Relaxed structures from a DFT study of these cases:
- tricarbonyl(cycloheptatriene)molybdenum adsorbed on a full inhibitor layer of acetylacetone (enol) (bound by Hacac + OH* → C5H7O2* + H2O; 3.6 per nm²) on amorphous Al2O3 with 7.2 OH per nm²
- the reaction [C5H7O2]* + Mo(cht)(CO)3 → [C5H7O2]Mo(cht)(CO)2* + CO (Mo(cht)(CO)3 = tricarbonyl(cycloheptatriene)molybdenum) at a full inhibitor layer of acetylacetone (enol) (bound by Hacac + OH* → C5H7O2* + H2O; 3.6 per nm²) on amorphous Al2O3 with 7.2 OH per nm²
- the reaction Mo(cht)(CO)3 → Mo(cht)(CO)2* + CO (Mo(cht)(CO)3 = tricarbonyl(cycloheptatriene)molybdenum) at a full inhibitor layer of acetylacetone (enol) (bound by Hacac + OH* → C5H7O2* + H2O; 3.6 per nm²) on amorphous Al2O3 with 7.2 OH per nm²
- tricarbonyl(cycloheptatriene)molybdenum adsorbed on a full inhibitor layer of acetylacetone (enol) (bound by Hacac + OH* → C5H7O2* + H2O; 3.6 per nm²), less one molecule per cell, on amorphous Al2O3 with 7.2 OH per nm²
- the reaction Mo(cht)(CO)3 → Mo(cht)(CO)2* + CO (Mo(cht)(CO)3 = tricarbonyl(cycloheptatriene)molybdenum) at a full inhibitor layer of acetylacetone (enol) (bound by Hacac + OH* → C5H7O2* + H2O; 3.6 per nm²), less one molecule per cell, on amorphous Al2O3 with 7.2 OH per nm²
- the reaction [C5H7O2]* + Mo(cht)(CO)3 → [C5H7O2]Mo(cht)(CO)2* + CO (Mo(cht)(CO)3 = tricarbonyl(cycloheptatriene)molybdenum) at a full inhibitor layer of acetylacetone (enol) (bound by Hacac + OH* → C5H7O2* + H2O; 3.6 per nm²), less one molecule per cell, on amorphous Al2O3 with 7.2 OH per nm²

They can include metastable forms and reference structures, such as a clean host or a free molecule. Learned potentials proposed many of the starting structures, and made any amorphous part.

A slab (Al36C30H46MoO68), relaxed in r2SCAN+rVV10 with the first 52 atoms held:
181
Lattice="10.3634 0 0 -0.0736 10.699 0 0 0 32.5" pbc="T T F"
H 0.559 4.656 6
H 9.607 0.713 6.199
H 5.632 10.403 6.731
O 0.467 5.129 6.829
O 9.748 10.666 6.761
H 9.216 6.821 7.071
O 5.081 10.394 7.52
H 5.85 3.325 7.611
H 1.074 0.032 7.696
O 8.667 6.339 7.703
O 9.895 2.857 7.856
O 7.309 9.059 7.923
O 7.394 1.112 8.008
O 5.21 2.731 8.013
O 2.407 3.369 8.13
Al 9.449 4.684 8.081
Al 1.776 5.05 8.104
O 2.843 6.349 8.106
Al 8.641 10.293 8.097
O 1.708 0.529 8.281
Al 1.059 2.227 8.485
Al 5.694 1.061 8.626
O 7.882 4.029 8.639
O 9.609 8.793 8.656
Al 8.473 2.212 8.85
Al 5.698 9.097 8.78
Al 8.071 7.672 8.858
O 3.776 9.044 9.201
Al 3.864 3.176 9.336
O 0.419 4.942 9.326
O 9.387 0.712 9.424
Al 3.141 7.388 9.432
O 4.031 1.361 9.509
O 6.329 7.542 9.528
Al 2.936 10.63 9.5
O 5.972 10.427 9.972
Al 6.879 4.149 10.114
O 0.801 2.328 10.245
O 5.134 4.168 10.174
Al 10.305 8.272 10.16
O 1.593 7.613 10.329
O 9.011 7.104 10.36
O 7.605 2.534 10.503
O 2.728 4.054 10.619
Al 0.226 0.58 10.739
O 4.096 6.629 10.674
Al 0.954 4.024 10.781
O 1.936 10.629 10.955
O 7.274 5.504 11.122
Al 5.875 6.843 11.183
O 9.971 9.604 11.252
Al 4.009 4.947 11.604
Al 5.909 10.108 11.644
Al 8.877 5.953 11.73
O 10.031 4.599 11.919
Al 8.042 1.83 12.08
Al 1.996 7.281 12.08
O 9.726 1.269 12.195
O 6.45 8.436 12.207
O 6.829 0.641 12.535
O 2.475 5.656 12.539
O 4.409 10.454 12.549
O 5.229 5.978 12.604
O 4.558 3.517 12.704
O 0.273 7.43 12.67
Al 2.55 10.394 12.691
Al 10.079 9.126 12.902
O 2.727 8.549 13.086
O 7.739 3.184 13.157
O 2.393 1.348 13.402
O 8.632 5.934 13.615
O 0.83 10.236 13.586
Al 0.317 1.219 13.749
Al 6.065 3.288 13.699
Al 3.555 2.562 13.815
Al 9.575 4.307 13.785
O 0.409 2.989 13.936
Al 7.124 8.439 13.91
Al 5.445 0.22 14.013
O 8.896 8.562 14.089
Al 2.294 5.323 14.261
Al 5.186 6.103 14.301
H 1.241 3.256 14.421
Al 10.021 7.012 14.448
O 5.131 1.881 14.476
O 0.597 5.516 14.587
O 6.752 9.999 14.665
O 2.748 3.759 14.772
O 6.045 4.642 14.808
O 3.53 6.564 14.814
O 9.256 1.072 14.89
O 6.527 7.101 14.865
Al 2.939 8.271 14.942
O 4.045 9.773 15.062
O 1.086 8.107 15.236
O 8.733 4.068 15.427
Al 7.564 5.504 15.365
H 0.71 8.953 15.534
Al 8.073 10.614 15.778
H 4.29 9.82 15.999
Al 9.1 2.481 16.145
O 8.991 6.654 16.119
H 2.908 1.35 16.415
O 0.587 2.183 16.405
O 7.587 1.483 16.508
O 9.635 10.057 16.718
H 2.857 5.543 16.822
O 3.261 8.258 16.971
O 7.117 9.563 17.033
H 3.469 2.894 17.07
O 6.765 5.418 17.075
H 1.007 6.076 17.113
C 2.802 2.048 17.245
H 4.54 5.789 17.186
H 7.04 1.621 17.289
C 1.385 2.511 17.344
C 9.374 6.517 17.367
H 0.744 7.769 17.425
C 3.53 5.925 17.582
C 0.417 6.775 17.705
C 3.307 7.383 17.909
H 1.513 9.863 17.94
O 9.019 2.945 17.986
C 9.725 9.893 17.994
H 3.105 1.565 18.177
C 7.266 5.588 18.222
H 5.889 7.794 18.211
C 7.41 9.218 18.218
C 8.553 6.096 18.392
C 0.949 3.167 18.498
H 3.428 5.303 18.47
C 0.696 10.136 18.611
O 5.828 2.002 18.685
H 0.863 0.508 18.824
C 9.957 3.22 18.807
H 0.602 6.599 18.76
C 8.657 9.496 18.79
C 6.334 8.485 18.926
H 5.546 9.185 19.212
H 1.665 3.383 19.274
H 6.229 4.131 19.349
C 3.125 7.623 19.285
C 6.438 5.201 19.405
H 5.48 5.72 19.372
H 8.968 6.126 19.388
C 5.363 1.469 19.612
H 0.796 9.611 19.558
H 2.875 6.711 19.817
H 6.678 7.948 19.806
H 8.841 9.26 19.829
O 3.68 9.847 19.966
C 9.553 3.462 20.231
C 3.123 8.729 20.162
H 8.57 3.924 20.282
H 6.936 5.435 20.345
H 9.487 2.488 20.726
H 10.294 4.051 20.77
C 3.354 2.067 21.134
O 2.606 2.969 21.193
Mo 4.672 0.693 21.256
H 1.465 7.987 21.325
H 7.142 9.173 21.377
H 8.235 0.583 21.459
C 2.422 8.489 21.484
H 6.956 2.562 21.599
H 2.26 9.438 21.99
C 6.648 9.912 21.991
C 6.523 1.688 22.076
H 3.016 7.842 22.134
C 7.454 0.503 22.217
C 0.628 0.876 22.406
H 5.17 8.499 22.401
C 5.486 9.52 22.598
C 5.473 1.962 22.974
H 5.151 2.991 23.1
H 7.957 0.508 23.196
O 0.841 1.276 23.439
C 4.554 10.29 23.369
C 4.632 0.985 23.566
H 3.74 9.744 23.829
H 3.794 1.376 24.136

A slab (Al36C25H40MoO67), relaxed in r2SCAN+rVV10 with the first 52 atoms held:
169
Lattice="10.3634 0 0 -0.0736 10.699 0 0 0 32.5" pbc="T T F"
H 0.559 4.656 6
H 9.607 0.713 6.199
H 5.632 10.403 6.731
O 0.467 5.129 6.829
O 9.748 10.666 6.761
H 9.216 6.821 7.071
O 5.081 10.394 7.52
H 5.85 3.325 7.611
H 1.074 0.032 7.696
O 8.667 6.339 7.703
O 9.895 2.857 7.856
O 7.309 9.059 7.923
O 7.394 1.112 8.008
O 5.21 2.731 8.013
O 2.407 3.369 8.13
Al 9.449 4.684 8.081
Al 1.776 5.05 8.104
O 2.843 6.349 8.106
Al 8.641 10.293 8.097
O 1.708 0.529 8.281
Al 1.059 2.227 8.485
Al 5.694 1.061 8.626
O 7.882 4.029 8.639
O 9.609 8.793 8.656
Al 8.473 2.212 8.85
Al 5.698 9.097 8.78
Al 8.071 7.672 8.858
O 3.776 9.044 9.201
Al 3.864 3.176 9.336
O 0.419 4.942 9.326
O 9.387 0.712 9.424
Al 3.141 7.388 9.432
O 4.031 1.361 9.509
O 6.329 7.542 9.528
Al 2.936 10.63 9.5
O 5.972 10.427 9.972
Al 6.879 4.149 10.114
O 0.801 2.328 10.245
O 5.134 4.168 10.174
Al 10.305 8.272 10.16
O 1.593 7.613 10.329
O 9.011 7.104 10.36
O 7.605 2.534 10.503
O 2.728 4.054 10.619
Al 0.226 0.58 10.739
O 4.096 6.629 10.674
Al 0.954 4.024 10.781
O 1.936 10.629 10.955
O 7.274 5.504 11.122
Al 5.875 6.843 11.183
O 9.971 9.604 11.252
Al 4.009 4.947 11.604
Al 5.902 10.115 11.641
Al 8.883 5.952 11.722
O 10.025 4.575 11.917
Al 8.028 1.831 12.084
Al 2.001 7.262 12.069
O 9.715 1.265 12.227
O 6.428 8.444 12.195
O 2.495 5.647 12.55
O 4.391 10.477 12.504
O 6.837 0.622 12.562
O 5.23 5.986 12.617
O 0.267 7.403 12.618
O 4.557 3.534 12.727
Al 2.545 10.392 12.688
Al 10.094 9.106 12.892
O 2.716 8.535 13.07
O 7.734 3.167 13.186
O 2.346 1.369 13.377
O 8.615 5.927 13.591
O 0.836 10.223 13.579
Al 0.332 1.201 13.763
Al 3.523 2.569 13.803
Al 6.06 3.278 13.752
Al 9.58 4.317 13.779
Al 7.123 8.444 13.88
Al 5.384 0.206 14.014
O 0.359 2.961 14.036
O 8.878 8.528 14.016
Al 2.305 5.317 14.276
Al 5.172 6.104 14.319
Al 10.012 6.994 14.391
O 5.071 1.874 14.471
H 1.198 3.248 14.5
O 0.591 5.493 14.496
O 6.702 9.962 14.699
O 2.729 3.743 14.802
O 6.532 7.112 14.847
O 6.045 4.65 14.857
O 3.52 6.55 14.866
Al 2.883 8.302 14.935
O 3.986 9.885 14.95
O 9.385 1.025 15.087
O 0.999 8.081 15.155
Al 7.568 5.567 15.344
O 8.735 4.15 15.441
H 0.607 8.859 15.576
Al 7.955 0.066 15.786
O 7.336 1.787 15.947
H 4.114 9.905 15.912
Al 9.039 2.551 16.1
O 9.123 6.632 16.087
H 6.631 1.979 16.569
O 0.48 2.614 16.653
O 9.148 9.789 16.75
H 1.022 5.144 16.823
O 3.099 8.413 16.761
H 1.325 6.873 16.99
H 3.684 7.699 17.029
H 2.953 3.01 17.072
O 6.834 5.676 17.094
C 9.639 6.199 17.216
O 6.636 10.394 17.228
H 2.784 1.279 17.253
C 0.742 6.043 17.385
C 2.536 2.238 17.723
C 1.046 2.371 17.764
H 0.892 8.911 17.773
O 8.599 2.545 17.95
C 9.17 9.419 17.978
C 7.451 5.694 18.195
C 8.839 5.843 18.286
H 0.958 5.884 18.44
C 6.803 9.834 18.354
C 0.149 9.093 18.549
H 4.779 9.274 18.645
H 2.981 2.262 18.718
C 8.042 9.362 18.793
C 0.334 2.209 18.96
C 9.307 2.307 18.987
H 2.572 7.803 19.057
H 0.478 9.959 19.134
H 2.92 5.484 19.177
H 9.321 5.633 19.232
H 0.093 8.242 19.227
C 5.588 9.733 19.222
H 6.014 4.628 19.345
C 6.625 5.529 19.431
H 5.323 0.039 19.49
H 5.937 6.376 19.496
H 8.145 8.972 19.796
H 0.868 2.01 19.878
C 2.982 7.431 19.992
H 7.831 1.3 20.114
C 3.197 6.048 20.061
H 5.774 9.165 20.133
C 8.544 2.115 20.26
H 7.231 5.49 20.336
H 7.975 3.02 20.478
H 2.643 9.345 20.864
C 3.131 8.393 21.045
H 9.19 1.892 21.105
H 3.446 4.202 21.101
C 3.626 5.269 21.186
O 10.109 4.353 21.707
C 0.573 5.159 21.782
C 0.22 7.719 21.83
O 9.577 8.29 21.807
Mo 1.859 6.635 21.929
H 5.613 7.222 21.957
C 3.709 8.193 22.285
C 4.096 5.747 22.391
C 4.717 7.11 22.582
H 3.613 8.998 23.004
H 4.232 5.021 23.184
H 5.041 7.205 23.618
C 1.644 6.613 23.896
O 1.578 6.61 25.045

A slab (Al36C25H40MoO67), relaxed in r2SCAN+rVV10 with the first 52 atoms held:
169
Lattice="10.3634 0 0 -0.0736 10.699 0 0 0 32.5" pbc="T T F"
H 0.559 4.656 6
H 9.607 0.713 6.199
H 5.632 10.403 6.731
O 0.467 5.129 6.829
O 9.748 10.666 6.761
H 9.216 6.821 7.071
O 5.081 10.394 7.52
H 5.85 3.325 7.611
H 1.074 0.032 7.696
O 8.667 6.339 7.703
O 9.895 2.857 7.856
O 7.309 9.059 7.923
O 7.394 1.112 8.008
O 5.21 2.731 8.013
O 2.407 3.369 8.13
Al 9.449 4.684 8.081
Al 1.776 5.05 8.104
O 2.843 6.349 8.106
Al 8.641 10.293 8.097
O 1.708 0.529 8.281
Al 1.059 2.227 8.485
Al 5.694 1.061 8.626
O 7.882 4.029 8.639
O 9.609 8.793 8.656
Al 8.473 2.212 8.85
Al 5.698 9.097 8.78
Al 8.071 7.672 8.858
O 3.776 9.044 9.201
Al 3.864 3.176 9.336
O 0.419 4.942 9.326
O 9.387 0.712 9.424
Al 3.141 7.388 9.432
O 4.031 1.361 9.509
O 6.329 7.542 9.528
Al 2.936 10.63 9.5
O 5.972 10.427 9.972
Al 6.879 4.149 10.114
O 0.801 2.328 10.245
O 5.134 4.168 10.174
Al 10.305 8.272 10.16
O 1.593 7.613 10.329
O 9.011 7.104 10.36
O 7.605 2.534 10.503
O 2.728 4.054 10.619
Al 0.226 0.58 10.739
O 4.096 6.629 10.674
Al 0.954 4.024 10.781
O 1.936 10.629 10.955
O 7.274 5.504 11.122
Al 5.875 6.843 11.183
O 9.971 9.604 11.252
Al 4.009 4.947 11.604
Al 5.902 10.112 11.638
Al 8.885 5.951 11.72
O 10.022 4.57 11.914
Al 8.027 1.829 12.083
Al 2.002 7.261 12.066
O 9.712 1.262 12.227
O 6.428 8.444 12.199
O 4.393 10.488 12.493
O 6.836 0.62 12.56
O 2.497 5.649 12.552
O 5.229 5.991 12.623
O 0.263 7.394 12.606
O 4.559 3.533 12.721
Al 2.55 10.398 12.683
Al 10.1 9.101 12.894
O 2.714 8.542 13.058
O 7.736 3.163 13.191
O 2.355 1.369 13.383
O 8.611 5.916 13.591
O 0.838 10.225 13.575
Al 6.059 3.291 13.743
Al 0.323 1.192 13.767
Al 3.531 2.569 13.805
Al 9.58 4.308 13.775
Al 7.126 8.447 13.884
Al 5.399 0.215 14.001
O 0.356 2.951 14.032
O 8.88 8.519 14.012
Al 2.306 5.322 14.281
Al 5.169 6.117 14.33
Al 10.01 6.983 14.375
O 5.091 1.882 14.47
H 1.201 3.242 14.485
O 0.587 5.481 14.488
O 6.718 9.972 14.698
O 2.732 3.745 14.797
O 6.046 4.656 14.855
O 3.513 6.566 14.87
O 6.54 7.113 14.858
Al 2.887 8.321 14.919
O 4.018 9.888 14.925
O 9.371 1.01 15.094
O 0.993 8.063 15.117
Al 7.571 5.559 15.34
O 8.742 4.138 15.445
H 0.634 8.796 15.635
Al 7.941 0.059 15.819
H 4.153 9.889 15.888
O 7.361 1.777 16.047
Al 9.063 2.543 16.103
O 9.132 6.625 16.082
O 0.527 2.555 16.608
H 6.65 1.985 16.655
O 3.035 8.544 16.719
O 9.098 9.815 16.841
H 2.709 0.994 16.93
H 1.051 5.103 16.866
H 1.333 6.843 16.878
H 3.059 2.713 16.988
O 6.862 5.627 17.107
C 9.665 6.187 17.197
H 3.277 7.725 17.157
O 6.548 10.351 17.221
C 0.771 6.045 17.352
C 2.582 1.898 17.539
C 1.119 2.174 17.661
H 0.749 8.715 17.919
O 8.704 2.6 17.99
C 9.049 9.344 18.037
C 7.494 5.63 18.196
C 8.88 5.812 18.27
C 6.649 9.703 18.303
H 1.023 5.985 18.409
O 3.756 6.121 18.431
H 4.609 9.131 18.436
H 3.058 1.728 18.505
C 0.005 9.017 18.657
C 7.875 9.206 18.771
C 0.442 2.011 18.881
C 9.436 2.257 18.977
C 5.391 9.524 19.094
H 0.387 9.936 19.115
H 9.375 5.6 19.206
H 6.002 4.608 19.327
H 10.278 8.264 19.44
H 5.037 10.501 19.437
C 6.706 5.431 19.452
C 3.419 6.186 19.532
H 6.121 6.336 19.627
H 7.918 8.726 19.739
H 0.985 1.676 19.754
H 5.528 8.876 19.959
H 8.033 1.271 20.22
H 0.54 4.49 20.207
C 8.73 2.11 20.292
H 7.345 5.264 20.318
H 8.138 3.006 20.489
H 2.63 3.458 20.459
O 2.445 9.367 20.8
C 2.55 8.24 21.026
H 9.419 1.931 21.116
C 1.068 4.74 21.121
C 2.295 4.026 21.321
Mo 2.803 6.317 21.402
H 10.028 6.283 21.474
C 0.548 5.801 21.877
C 4.633 6.735 22.017
H 4.101 3.617 22.317
C 3.143 4.115 22.408
O 5.69 6.944 22.433
C 1.127 6.417 23.037
H 0.717 7.389 23.291
C 2.708 4.549 23.787
C 2.224 5.978 23.753
H 1.936 3.877 24.185
H 3.563 4.486 24.459
H 2.611 6.653 24.507

A slab (Al36C25H40MoO67), relaxed in r2SCAN+rVV10 with the first 52 atoms held:
169
Lattice="10.3634 0 0 -0.0736 10.699 0 0 0 32.5" pbc="T T F"
H 0.559 4.656 6
H 9.607 0.713 6.199
H 5.632 10.403 6.731
O 0.467 5.129 6.829
O 9.748 10.666 6.761
H 9.216 6.821 7.071
O 5.081 10.394 7.52
H 5.85 3.325 7.611
H 1.074 0.032 7.696
O 8.667 6.339 7.703
O 9.895 2.857 7.856
O 7.309 9.059 7.923
O 7.394 1.112 8.008
O 5.21 2.731 8.013
O 2.407 3.369 8.13
Al 9.449 4.684 8.081
Al 1.776 5.05 8.104
O 2.843 6.349 8.106
Al 8.641 10.293 8.097
O 1.708 0.529 8.281
Al 1.059 2.227 8.485
Al 5.694 1.061 8.626
O 7.882 4.029 8.639
O 9.609 8.793 8.656
Al 8.473 2.212 8.85
Al 5.698 9.097 8.78
Al 8.071 7.672 8.858
O 3.776 9.044 9.201
Al 3.864 3.176 9.336
O 0.419 4.942 9.326
O 9.387 0.712 9.424
Al 3.141 7.388 9.432
O 4.031 1.361 9.509
O 6.329 7.542 9.528
Al 2.936 10.63 9.5
O 5.972 10.427 9.972
Al 6.879 4.149 10.114
O 0.801 2.328 10.245
O 5.134 4.168 10.174
Al 10.305 8.272 10.16
O 1.593 7.613 10.329
O 9.011 7.104 10.36
O 7.605 2.534 10.503
O 2.728 4.054 10.619
Al 0.226 0.58 10.739
O 4.096 6.629 10.674
Al 0.954 4.024 10.781
O 1.936 10.629 10.955
O 7.274 5.504 11.122
Al 5.875 6.843 11.183
O 9.971 9.604 11.252
Al 4.009 4.947 11.604
Al 5.901 10.115 11.641
Al 8.883 5.952 11.721
O 10.025 4.574 11.916
Al 8.026 1.831 12.085
Al 2.001 7.263 12.069
O 9.713 1.265 12.226
O 6.428 8.444 12.195
O 2.497 5.648 12.549
O 4.389 10.477 12.504
O 6.835 0.622 12.562
O 5.231 5.986 12.617
O 0.267 7.404 12.617
O 4.555 3.535 12.73
Al 2.543 10.392 12.689
Al 10.093 9.106 12.892
O 2.714 8.536 13.072
O 7.73 3.166 13.187
O 2.345 1.369 13.376
O 8.616 5.928 13.589
O 0.833 10.224 13.581
Al 0.324 1.198 13.766
Al 3.521 2.568 13.805
Al 6.058 3.281 13.755
Al 9.583 4.319 13.778
Al 7.124 8.446 13.879
Al 5.378 0.206 14.014
O 0.355 2.958 14.041
O 8.878 8.529 14.015
Al 2.308 5.316 14.275
Al 5.174 6.106 14.32
Al 10.014 6.994 14.388
O 5.071 1.874 14.472
H 1.198 3.245 14.5
O 0.594 5.492 14.489
O 6.696 9.962 14.698
O 2.726 3.741 14.804
O 6.534 7.114 14.845
O 6.048 4.652 14.862
O 3.521 6.551 14.866
Al 2.883 8.301 14.937
O 3.981 9.886 14.951
O 9.369 1.021 15.082
O 0.999 8.079 15.156
Al 7.572 5.571 15.344
O 8.739 4.153 15.439
H 0.611 8.858 15.579
Al 7.935 0.072 15.79
H 4.108 9.913 15.914
O 7.333 1.793 15.965
Al 9.039 2.553 16.095
O 9.136 6.634 16.082
H 6.629 1.995 16.584
O 0.48 2.575 16.646
H 1.008 5.109 16.796
O 3.085 8.414 16.765
O 9.101 9.803 16.777
H 1.355 6.827 16.974
H 3.681 7.713 17.042
H 2.96 2.934 17.067
O 6.846 5.704 17.096
C 9.654 6.203 17.211
O 6.583 10.404 17.223
H 2.751 1.207 17.265
C 0.754 6.008 17.369
C 2.526 2.176 17.726
C 1.04 2.346 17.763
H 0.776 8.759 17.819
O 8.598 2.606 17.945
C 9.106 9.436 18.008
C 7.459 5.76 18.198
C 8.85 5.888 18.29
H 0.978 5.831 18.42
C 6.734 9.851 18.354
C 0.086 9.122 18.581
H 4.702 9.292 18.617
H 2.971 2.201 18.72
C 7.971 9.384 18.812
C 0.325 2.237 18.963
C 9.302 2.387 18.988
H 2.389 7.626 19.036
H 0.499 10.066 18.959
H 9.327 5.701 19.242
C 5.505 9.748 19.205
H 3.117 5.404 19.281
H 6.054 4.731 19.416
C 6.627 5.661 19.435
H 5.904 6.481 19.423
H 0.018 8.42 19.41
H 5.237 0.054 19.469
H 8.06 8.985 19.813
H 0.853 2.056 19.888
C 2.844 7.376 19.988
H 7.673 1.659 20.131
C 3.293 6.056 20.131
H 5.677 9.18 20.118
C 8.542 2.304 20.275
H 7.22 5.722 20.346
H 8.174 3.3 20.536
H 2.173 9.249 20.748
C 2.819 8.408 20.983
H 9.152 1.937 21.096
H 3.858 4.346 21.275
C 3.843 5.431 21.299
O 9.258 7.395 21.606
C 0.017 7.126 21.72
C 0.991 4.729 22.014
Mo 1.861 6.492 21.965
H 5.456 7.743 21.98
O 0.45 3.71 22.076
C 3.402 8.375 22.233
C 4.217 6.046 22.477
C 4.581 7.505 22.6
H 3.152 9.184 22.909
H 4.479 5.395 23.303
H 4.861 7.71 23.632
C 1.597 6.643 23.919
O 1.496 6.757 25.061

A slab (Al36C15H32O64), relaxed in r2SCAN+rVV10 with the first 52 atoms held:
147
Lattice="10.3634 0 0 -0.0736 10.699 0 0 0 30" pbc="T T F"
H 0.559 4.656 6
H 9.607 0.713 6.199
H 5.632 10.403 6.731
O 0.467 5.129 6.829
O 9.748 10.666 6.761
H 9.216 6.821 7.071
O 5.081 10.394 7.52
H 5.85 3.325 7.611
H 1.074 0.032 7.696
O 8.667 6.339 7.703
O 9.895 2.857 7.856
O 7.309 9.059 7.923
O 7.394 1.112 8.008
O 5.21 2.731 8.013
O 2.407 3.369 8.13
Al 9.449 4.684 8.081
Al 1.776 5.05 8.104
O 2.843 6.349 8.106
Al 8.641 10.293 8.097
O 1.708 0.529 8.281
Al 1.059 2.227 8.485
Al 5.694 1.061 8.626
O 7.882 4.029 8.639
O 9.609 8.793 8.656
Al 8.473 2.212 8.85
Al 5.698 9.097 8.78
Al 8.071 7.672 8.858
O 3.776 9.044 9.201
Al 3.864 3.176 9.336
O 0.419 4.942 9.326
O 9.387 0.712 9.424
Al 3.141 7.388 9.432
O 4.031 1.361 9.509
O 6.329 7.542 9.528
Al 2.936 10.63 9.5
O 5.972 10.427 9.972
Al 6.879 4.149 10.114
O 0.801 2.328 10.245
O 5.134 4.168 10.174
Al 10.305 8.272 10.16
O 1.593 7.613 10.329
O 9.011 7.104 10.36
O 7.605 2.534 10.503
O 2.728 4.054 10.619
Al 0.226 0.58 10.739
O 4.096 6.629 10.674
Al 0.954 4.024 10.781
O 1.936 10.629 10.955
O 7.274 5.504 11.122
Al 5.875 6.843 11.183
O 9.971 9.604 11.252
Al 4.009 4.947 11.604
Al 5.9 10.114 11.639
Al 8.884 5.951 11.721
O 10.024 4.573 11.916
Al 8.028 1.829 12.084
Al 2.003 7.264 12.069
O 9.713 1.263 12.224
O 6.43 8.445 12.193
O 4.392 10.482 12.499
O 6.833 0.625 12.556
O 2.496 5.649 12.552
O 5.229 5.987 12.619
O 0.267 7.398 12.615
O 4.556 3.532 12.721
Al 2.547 10.396 12.686
Al 10.098 9.103 12.894
O 2.716 8.54 13.068
O 7.736 3.165 13.189
O 2.356 1.366 13.38
O 8.615 5.92 13.593
O 0.836 10.225 13.579
Al 6.058 3.29 13.74
Al 0.318 1.194 13.768
Al 3.531 2.566 13.805
Al 9.582 4.31 13.779
Al 7.128 8.449 13.877
Al 5.396 0.212 14.006
O 0.359 2.953 14.032
O 8.883 8.523 14.017
Al 2.306 5.318 14.279
Al 5.17 6.113 14.324
Al 10.014 6.987 14.387
O 5.092 1.881 14.47
H 1.204 3.239 14.487
O 0.59 5.483 14.497
O 6.719 9.973 14.69
O 2.733 3.742 14.798
O 6.047 4.655 14.85
O 6.537 7.116 14.838
O 3.516 6.555 14.872
Al 2.895 8.313 14.934
O 4.019 9.881 14.942
O 9.353 1.02 15.072
O 1.002 8.064 15.141
Al 7.572 5.565 15.329
O 8.738 4.14 15.443
H 0.633 8.815 15.626
Al 7.949 0.053 15.81
H 4.18 9.877 15.901
O 7.364 1.762 16.077
Al 9.056 2.546 16.111
O 9.117 6.635 16.086
O 0.514 2.508 16.61
H 6.664 1.967 16.699
O 3.083 8.494 16.74
O 9.13 9.834 16.831
H 0.986 5.157 16.865
H 3.031 2.811 16.952
H 1.287 6.885 16.972
O 6.821 5.689 17.074
H 2.744 1.093 17.172
C 9.613 6.237 17.236
H 3.309 7.659 17.152
O 6.569 10.305 17.207
C 0.716 6.07 17.409
C 2.585 2.077 17.629
C 1.115 2.325 17.713
H 0.804 8.807 17.931
O 8.684 2.689 17.983
C 9.121 9.473 18.066
C 7.405 5.766 18.186
C 8.792 5.932 18.305
C 6.718 9.784 18.35
H 0.962 5.942 18.462
H 3.065 2.095 18.607
H 4.693 9.181 18.551
C 0.098 9.194 18.666
C 7.971 9.394 18.844
C 0.443 2.336 18.944
C 9.428 2.524 19.007
H 0.505 10.152 19.011
C 5.475 9.63 19.171
H 9.256 5.762 19.266
H 5.753 6.39 19.348
H 6.04 4.657 19.375
C 6.536 5.63 19.399
H 0.03 8.525 19.523
H 5.114 10.622 19.456
H 1.001 2.187 19.857
H 8.049 9.01 19.852
H 5.64 9.043 20.074
H 7.994 1.703 20.334
C 8.718 2.522 20.327
H 7.091 5.743 20.329
H 8.153 3.45 20.436
H 9.4 2.407 21.167
